Relaxed surfaces of Rh3B (Pnma)

Miller indices refer to the conventional cell with roughly a = 5.4 Å, b = 7.5 Å, c = 4.8 Å. A slab's termination, or an adsorbate's site, needn't be the most stable one. Unless it was free, the lattice is the bulk crystal's, which may come from another functional.

A (001) slab (8 B and 24 Rh atoms), relaxed in r2SCAN:
32
Lattice="5.4405 0 0 0 7.3359 0 0 0 23.2518" pbc="T T F"
B 2.268 1.834 7.55
Rh 3.768 0.441 7.733
Rh 3.768 3.227 7.733
Rh 5.153 5.502 7.824
Rh 0.986 0.466 8.307
Rh 0.986 3.202 8.307
Rh 2.443 5.502 8.462
B 4.854 1.834 8.908
B 0.617 5.502 9.63
Rh 2.882 1.834 9.891
Rh 4.433 4.154 10.114
Rh 4.433 6.85 10.114
Rh 1.741 4.152 10.782
Rh 1.741 6.852 10.782
Rh 0.157 1.834 10.938
B 3.332 5.502 11.39
B 2.108 1.834 11.862
Rh 5.284 5.502 12.314
Rh 3.699 0.484 12.47
Rh 3.699 3.184 12.47
Rh 1.008 0.486 13.138
Rh 1.008 3.182 13.138
Rh 2.559 5.502 13.361
B 4.823 1.834 13.622
B 0.587 5.502 14.343
Rh 2.998 1.834 14.789
Rh 4.454 4.134 14.945
Rh 4.454 6.87 14.945
Rh 0.287 1.834 15.428
Rh 1.672 4.109 15.518
Rh 1.672 6.894 15.518
B 3.172 5.502 15.702

A (001) slab with H added as an adsorbate (8 B, 1 H and 24 Rh atoms), relaxed in r2SCAN with the first 20 atoms held:
33
Lattice="5.4405 0 0 0 7.3359 0 0 0 23.2518" pbc="T T F"
B 2.268 1.834 6.3
Rh 3.768 0.441 6.483
Rh 3.768 3.227 6.483
Rh 5.153 5.502 6.574
Rh 0.986 0.466 7.057
Rh 0.986 3.202 7.057
Rh 2.443 5.502 7.212
B 4.854 1.834 7.658
B 0.617 5.502 8.38
Rh 2.882 1.834 8.641
Rh 4.433 4.154 8.864
Rh 4.433 6.85 8.864
Rh 1.741 4.152 9.532
Rh 1.741 6.852 9.532
Rh 0.157 1.834 9.688
B 3.332 5.502 10.14
B 2.108 1.834 10.612
Rh 5.284 5.502 11.064
Rh 3.699 0.484 11.22
Rh 3.699 3.184 11.22
Rh 1.008 0.485 11.892
Rh 1.001 3.177 11.89
Rh 2.562 5.513 12.115
B 4.82 1.822 12.399
B 0.588 5.542 13.094
Rh 2.97 1.853 13.517
Rh 4.445 4.143 13.676
Rh 4.426 6.876 13.727
Rh 0.277 1.882 14.213
Rh 1.659 4.118 14.265
Rh 1.676 6.899 14.307
B 3.166 5.495 14.466
H 0.054 0.226 15.014

A (001) slab with H added as an adsorbate (8 B, 1 H and 24 Rh atoms), relaxed in r2SCAN with the first 20 atoms held:
33
Lattice="5.4405 0 0 0 7.3359 0 0 0 23.2518" pbc="T T F"
B 2.268 1.834 6.3
Rh 3.768 0.441 6.483
Rh 3.768 3.227 6.483
Rh 5.153 5.502 6.574
Rh 0.986 0.466 7.057
Rh 0.986 3.202 7.057
Rh 2.443 5.502 7.212
B 4.854 1.834 7.658
B 0.617 5.502 8.38
Rh 2.882 1.834 8.641
Rh 4.433 4.154 8.864
Rh 4.433 6.85 8.864
Rh 1.741 4.152 9.532
Rh 1.741 6.852 9.532
Rh 0.157 1.834 9.688
B 3.332 5.502 10.14
B 2.108 1.834 10.612
Rh 5.284 5.502 11.064
Rh 3.699 0.484 11.22
Rh 3.699 3.184 11.22
Rh 1.004 0.485 11.88
Rh 1.004 3.183 11.88
Rh 2.548 5.502 12.104
B 4.826 1.834 12.382
B 0.576 5.502 13.097
Rh 2.958 1.834 13.558
Rh 4.447 4.15 13.698
Rh 4.447 6.854 13.698
Rh 0.24 1.834 14.211
Rh 1.662 4.111 14.269
Rh 1.662 6.893 14.269
B 3.155 5.502 14.454
H 4.003 1.834 14.896

A (001) slab with H added as an adsorbate (8 B, 1 H and 24 Rh atoms), relaxed in r2SCAN with the first 20 atoms held:
33
Lattice="5.4405 0 0 0 7.3359 0 0 0 23.2518" pbc="T T F"
B 2.268 1.834 6.3
Rh 3.768 0.441 6.483
Rh 3.768 3.227 6.483
Rh 5.153 5.502 6.574
Rh 0.986 0.466 7.057
Rh 0.986 3.202 7.057
Rh 2.443 5.502 7.212
B 4.854 1.834 7.658
B 0.617 5.502 8.38
Rh 2.882 1.834 8.641
Rh 4.433 4.154 8.864
Rh 4.433 6.85 8.864
Rh 1.741 4.152 9.532
Rh 1.741 6.852 9.532
Rh 0.157 1.834 9.688
B 3.332 5.502 10.14
B 2.108 1.834 10.612
Rh 5.284 5.502 11.064
Rh 3.699 0.484 11.22
Rh 3.699 3.184 11.22
Rh 1.012 0.487 11.899
Rh 1.012 3.181 11.899
Rh 2.562 5.502 12.12
B 4.828 1.834 12.379
B 0.614 5.502 13.095
Rh 2.979 1.834 13.52
Rh 4.461 4.134 13.68
Rh 4.461 6.87 13.68
Rh 0.283 1.834 14.188
Rh 1.682 4.114 14.318
Rh 1.682 6.89 14.318
B 3.209 5.502 14.472
H 2.027 5.502 15.436

A (001) slab (8 B and 24 Rh atoms), relaxed in HSE06+D4 with the first 20 atoms held:
32
Lattice="5.4405 0 0 0 7.3359 0 0 0 23.2518" pbc="T T F"
B 2.268 1.834 6.3
Rh 3.768 0.441 6.483
Rh 3.768 3.227 6.483
Rh 5.153 5.502 6.574
Rh 0.986 0.466 7.057
Rh 0.986 3.202 7.057
Rh 2.443 5.502 7.212
B 4.854 1.834 7.658
B 0.617 5.502 8.38
Rh 2.882 1.834 8.641
Rh 4.433 4.154 8.864
Rh 4.433 6.85 8.864
Rh 1.741 4.152 9.532
Rh 1.741 6.852 9.532
Rh 0.157 1.834 9.688
B 3.332 5.502 10.14
B 2.108 1.834 10.612
Rh 5.284 5.502 11.064
Rh 3.699 0.484 11.22
Rh 3.699 3.184 11.22
Rh 1.006 0.477 11.813
Rh 1.006 3.191 11.813
Rh 2.596 5.502 12.06
B 4.853 1.834 12.273
B 0.613 5.502 13.038
Rh 3.068 1.834 13.512
Rh 4.504 4.137 13.626
Rh 4.504 6.867 13.626
Rh 0.352 1.834 14.047
Rh 1.72 4.101 14.157
Rh 1.72 6.903 14.157
B 3.205 5.502 14.28

A (001) slab with H added as an adsorbate (8 B, 1 H and 24 Rh atoms), relaxed in HSE06+D4 with the first 20 atoms held:
33
Lattice="5.4405 0 0 0 7.3359 0 0 0 23.2518" pbc="T T F"
B 2.268 1.834 6.3
Rh 3.768 0.441 6.483
Rh 3.768 3.227 6.483
Rh 5.153 5.502 6.574
Rh 0.986 0.466 7.057
Rh 0.986 3.202 7.057
Rh 2.443 5.502 7.212
B 4.854 1.834 7.658
B 0.617 5.502 8.38
Rh 2.882 1.834 8.641
Rh 4.433 4.154 8.864
Rh 4.433 6.85 8.864
Rh 1.741 4.152 9.532
Rh 1.741 6.852 9.532
Rh 0.157 1.834 9.688
B 3.332 5.502 10.14
B 2.108 1.834 10.612
Rh 5.284 5.502 11.064
Rh 3.699 0.484 11.22
Rh 3.699 3.184 11.22
Rh 1.006 0.478 11.82
Rh 1.001 3.183 11.813
Rh 2.587 5.515 12.061
B 4.848 1.824 12.288
B 0.594 5.553 13.041
Rh 3.013 1.857 13.465
Rh 4.46 4.162 13.604
Rh 4.427 6.872 13.652
Rh 0.297 1.883 14.083
Rh 1.655 4.117 14.164
Rh 1.676 6.904 14.213
B 3.149 5.494 14.298
H 0.049 0.224 14.886
